Relaxed surfaces of SmCoSi2 (Cmcm)

Miller indices refer to the conventional cell with roughly a = 4.1 Å, b = 16.3 Å, c = 4.0 Å. A slab's termination, or an adsorbate's site, needn't be the most stable one. Unless it was free, the lattice is the bulk crystal's, which may come from another functional.

A (131) slab (6 Co, 12 Si and 6 Sm atoms), relaxed in RPBE with the first 8 atoms held:
24
Lattice="5.7976 0 0 1.3628 9.2876 0 0 0 22.0817" pbc="T T F"
Co 2.246 2.933 10.291
Si 3.667 6.866 10.735
Sm 5.145 3.998 10.855
Si 0.826 1.25 11.039
Si 3.725 1.255 11.042
Sm 6.566 7.794 11.226
Si 2.246 4.926 11.347
Co 3.667 8.859 11.791
Si 3.307 2.533 8.24
Co 4.97 4.018 8.184
Si 6.442 8.208 8.218
Sm 2.07 5.395 8.351
Si 0.866 2.565 8.516
Si 4.992 6.286 8.685
Sm 3.499 9.089 8.685
Co 4.973 1.097 9.05
Co 5.375 1.407 13.032
Sm 2.414 2.704 13.397
Si 0.921 5.506 13.397
Si 5.047 9.228 13.566
Sm 3.843 6.397 13.73
Si 2.606 9.259 13.841
Si 5.269 3.584 13.864
Co 6.74 7.774 13.898

A (131) slab with H added as an adsorbate (6 Co, 1 H, 12 Si and 6 Sm atoms), relaxed in RPBE with the first 13 atoms held:
25
Lattice="5.7976 0 0 1.3628 9.2876 0 0 0 22.0817" pbc="T T F"
Co 4.97 4.018 6.934
Si 3.307 2.533 6.99
Si 6.442 8.208 6.968
Sm 2.07 5.395 7.101
Si 0.866 2.565 7.266
Si 4.992 6.286 7.435
Sm 3.499 9.089 7.435
Co 4.973 1.097 7.8
Co 2.246 2.933 9.041
Si 3.667 6.866 9.485
Sm 5.145 3.998 9.605
Si 0.826 1.25 9.789
Si 3.725 1.255 9.792
Sm 6.548 7.762 9.898
Si 2.217 4.979 10.109
Co 3.646 8.874 10.469
Co 5.203 1.702 11.612
Sm 2.275 2.695 12.147
Si 0.857 5.524 12.149
Si 5.182 9.268 12.089
Si 2.127 9.213 12.176
Sm 3.742 6.568 12.538
Si 5.113 3.743 12.626
Co 6.431 7.619 12.972
H 5.403 7.186 14.081

A (131) slab with H added as an adsorbate (6 Co, 1 H, 12 Si and 6 Sm atoms), relaxed in RPBE with the first 13 atoms held:
25
Lattice="5.7976 0 0 1.3628 9.2876 0 0 0 22.0817" pbc="T T F"
Co 4.97 4.018 6.934
Si 3.307 2.533 6.99
Si 6.442 8.208 6.968
Sm 2.07 5.395 7.101
Si 0.866 2.565 7.266
Si 4.992 6.286 7.435
Sm 3.499 9.089 7.435
Co 4.973 1.097 7.8
Co 2.246 2.933 9.041
Si 3.667 6.866 9.485
Sm 5.145 3.998 9.605
Si 0.826 1.25 9.789
Si 3.725 1.255 9.792
Sm 6.543 7.817 9.975
Si 2.223 4.966 10.131
Co 3.654 8.887 10.342
Co 5.234 1.5 11.73
Sm 2.352 2.728 12.137
Si 0.878 5.594 12.194
Si 4.928 9.273 12.229
Si 2.447 9.259 12.257
Sm 3.764 6.472 12.445
Si 5.255 3.617 12.554
Co 6.583 7.819 12.7
H 4.143 4.232 13.542

A (131) slab (6 Co, 12 Si and 6 Sm atoms), relaxed in RPBE with the first 13 atoms held:
24
Lattice="5.7976 0 0 1.3628 9.2876 0 0 0 22.0817" pbc="T T F"
Co 4.97 4.018 6.934
Si 3.307 2.533 6.99
Si 6.442 8.208 6.968
Sm 2.07 5.395 7.101
Si 0.866 2.565 7.266
Si 4.992 6.286 7.435
Sm 3.499 9.089 7.435
Co 4.973 1.097 7.8
Co 2.246 2.933 9.041
Si 3.667 6.866 9.485
Sm 5.145 3.998 9.605
Si 0.826 1.25 9.789
Si 3.725 1.255 9.792
Sm 6.541 7.801 9.967
Si 2.218 4.976 10.113
Co 3.634 8.888 10.352
Co 5.23 1.494 11.741
Sm 2.314 2.726 12.129
Si 0.846 5.553 12.169
Si 4.927 9.262 12.225
Si 2.442 9.24 12.28
Sm 3.752 6.451 12.468
Si 5.172 3.647 12.607
Co 6.577 7.798 12.689

A (131) slab with N added as an adsorbate (6 Co, 1 N, 12 Si and 6 Sm atoms), relaxed in RPBE with the first 13 atoms held:
25
Lattice="5.7976 0 0 1.3628 9.2876 0 0 0 22.0817" pbc="T T F"
Co 4.97 4.018 6.934
Si 3.307 2.533 6.99
Si 6.442 8.208 6.968
Sm 2.07 5.395 7.101
Si 0.866 2.565 7.266
Si 4.992 6.286 7.435
Sm 3.499 9.089 7.435
Co 4.973 1.097 7.8
Co 2.246 2.933 9.041
Si 3.667 6.866 9.485
Sm 5.145 3.998 9.605
Si 0.826 1.25 9.789
Si 3.725 1.255 9.792
Sm 6.531 7.817 9.951
Si 2.191 4.997 10.079
Co 3.635 8.879 10.342
Co 5.238 1.443 11.715
Si 6.613 5.603 12.037
Sm 2.38 2.776 12.218
Si 4.913 9.248 12.231
Si 2.458 9.235 12.284
Sm 3.711 6.347 12.59
Si 5.28 3.495 12.704
Co 6.58 7.815 12.675
N 3.863 4.187 13.338

A (131) slab with N added as an adsorbate (6 Co, 1 N, 12 Si and 6 Sm atoms), relaxed in RPBE with the first 13 atoms held:
25
Lattice="5.7976 0 0 1.3628 9.2876 0 0 0 22.0817" pbc="T T F"
Co 4.97 4.018 6.934
Si 3.307 2.533 6.99
Si 6.442 8.208 6.968
Sm 2.07 5.395 7.101
Si 0.866 2.565 7.266
Si 4.992 6.286 7.435
Sm 3.499 9.089 7.435
Co 4.973 1.097 7.8
Co 2.246 2.933 9.041
Si 3.667 6.866 9.485
Sm 5.145 3.998 9.605
Si 0.826 1.25 9.789
Si 3.725 1.255 9.792
Sm 6.555 7.827 9.954
Si 2.257 5.015 10.064
Co 3.619 8.886 10.377
Co 5.194 1.248 11.714
Sm 2.026 2.737 12.082
Si 1.151 5.791 12.196
Si 4.852 9.192 12.319
N 5.84 4.476 12.389
Sm 4.01 6.278 12.445
Si 2.503 9.18 12.399
Si 4.815 3.151 12.761
Co 6.589 7.872 12.758
